Relaxed surfaces of Fe13Ga3 (Pm-3m)

Miller indices refer to the conventional cell with roughly a = 5.8 Å. A slab's termination, or an adsorbate's site, needn't be the most stable one. Unless it was free, the lattice is the bulk crystal's, which may come from another functional.

A (310) slab (78 Fe and 18 Ga atoms, net moment 208.7 μB), relaxed in r2SCAN with the first 40 atoms held:
96
Lattice="5.7762 0 0 0 18.2659 0 0 0 26.9073" pbc="T T F"
Ga 0 0 11.618
Fe 2.888 0 11.618
Fe 0 9.133 11.618
Fe 2.888 9.133 11.618
Fe 1.414 13.718 11.58
Fe 4.362 13.718 11.58
Fe 1.414 4.548 11.655
Fe 4.362 4.548 11.655
Fe 1.414 1.864 12.55
Fe 4.362 1.864 12.55
Fe 0 6.393 12.531
Ga 2.888 6.393 12.531
Fe 1.414 10.922 12.512
Fe 4.362 10.922 12.512
Fe 0 15.526 12.531
Ga 2.888 15.526 12.531
Fe 0 3.653 13.444
Fe 2.888 3.653 13.444
Fe 1.414 8.238 13.407
Fe 4.362 8.238 13.407
Ga 0 12.786 13.444
Fe 2.888 12.786 13.444
Fe 1.414 17.334 13.482
Fe 4.362 17.334 13.482
Fe 1.414 5.442 14.339
Fe 4.362 5.442 14.339
Fe 0 0.913 14.358
Ga 2.888 0.913 14.358
Fe 0 10.046 14.358
Ga 2.888 10.046 14.358
Fe 1.414 14.65 14.376
Fe 4.362 14.65 14.376
Fe 1.414 2.759 15.233
Fe 4.362 2.759 15.233
Ga 0 7.306 15.271
Fe 2.888 7.306 15.271
Fe 1.414 11.854 15.308
Fe 4.362 11.854 15.308
Fe 0 16.439 15.271
Fe 2.888 16.439 15.271
Fe 1.387 18.225 7.146
Fe 4.389 18.225 7.146
Fe 0 1.766 8.007
Fe 1.319 15.392 7.999
Fe 4.457 15.392 7.999
Fe 2.888 1.703 8.058
Fe 1.445 3.61 8.839
Fe 4.331 3.61 8.839
Fe 1.32 12.899 8.85
Fe 4.456 12.899 8.85
Ga 2.888 17.23 8.898
Fe 0 17.301 8.905
Ga 0 5.504 9.723
Fe 1.429 0.898 9.767
Fe 4.347 0.898 9.767
Fe 1.346 9.944 9.832
Fe 4.43 9.944 9.832
Fe 0 14.629 9.827
Fe 2.888 14.592 9.772
Fe 2.888 5.424 9.887
Fe 1.419 7.399 10.641
Fe 4.357 7.399 10.641
Ga 2.888 11.857 10.631
Fe 0 2.74 10.685
Ga 2.888 2.727 10.727
Fe 0 11.866 10.686
Fe 1.426 16.406 10.719
Fe 4.35 16.406 10.719
Fe 0 4.553 16.219
Fe 1.427 9.155 16.223
Fe 4.35 9.155 16.223
Fe 0 13.712 16.16
Ga 2.888 13.72 16.168
Fe 1.428 18.262 16.191
Fe 4.349 18.262 16.191
Ga 2.888 4.49 16.275
Ga 0 1.825 17.037
Fe 2.888 1.796 16.968
Fe 1.477 6.393 17.08
Fe 4.299 6.393 17.08
Fe 0 10.98 17.069
Fe 2.888 10.965 17.082
Fe 1.426 15.557 17.088
Fe 4.35 15.557 17.088
Fe 0 8.187 17.916
Fe 0 17.328 17.909
Fe 1.439 12.803 17.983
Fe 4.337 12.803 17.983
Ga 2.888 17.347 17.957
Ga 2.888 8.197 18.144
Fe 2.888 14.595 18.798
Fe 1.337 10.077 18.868
Fe 4.439 10.077 18.868
Ga 0 14.617 18.866
Ga 2.888 11.854 19.741
Fe 0 11.99 19.677
